Relaxed structures from a DFT study of the 180° domain wall on (11-20) in wurtzite CuI

They can include metastable forms and reference structures, such as a clean host or a free molecule. Learned potentials proposed many of the starting structures, and made any amorphous part.

The unit cell (CuI), relaxed in r2SCAN+rVV10:
{"group": "P6_3mc", "cell": {"a": 4.211, "c": 6.956}, "sites": [["Cu", "2b", "1/3", "2/3", 0.0644], ["I", "2b", "1/3", "2/3", 0.4356]]}

The unit cell (CuI), relaxed in LDA:
{"group": "P6_3mc", "cell": {"a": 4.131, "c": 6.813}, "sites": [["Cu", "2b", "1/3", "2/3", 0.0639], ["I", "2b", "1/3", "2/3", 0.4361]]}

The unit cell (CuI), relaxed in HSE06:
{"group": "P6_3mc", "cell": {"a": 4.301, "c": 7.071}, "sites": [["Cu", "2b", "1/3", "2/3", 0.0635], ["I", "2b", "1/3", "2/3", 0.4365]]}

The unit cell (CuI), relaxed in r2SCAN:
{"group": "P6_3mc", "cell": {"a": 4.244, "c": 6.998}, "sites": [["Cu", "2b", "1/3", "2/3", 0.064], ["I", "2b", "1/3", "2/3", 0.436]]}

The unit cell (CuI), relaxed in PBEsol:
{"group": "P6_3mc", "cell": {"a": 4.187, "c": 6.9}, "sites": [["Cu", "2b", "1/3", "2/3", 0.0638], ["I", "2b", "1/3", "2/3", 0.4362]]}
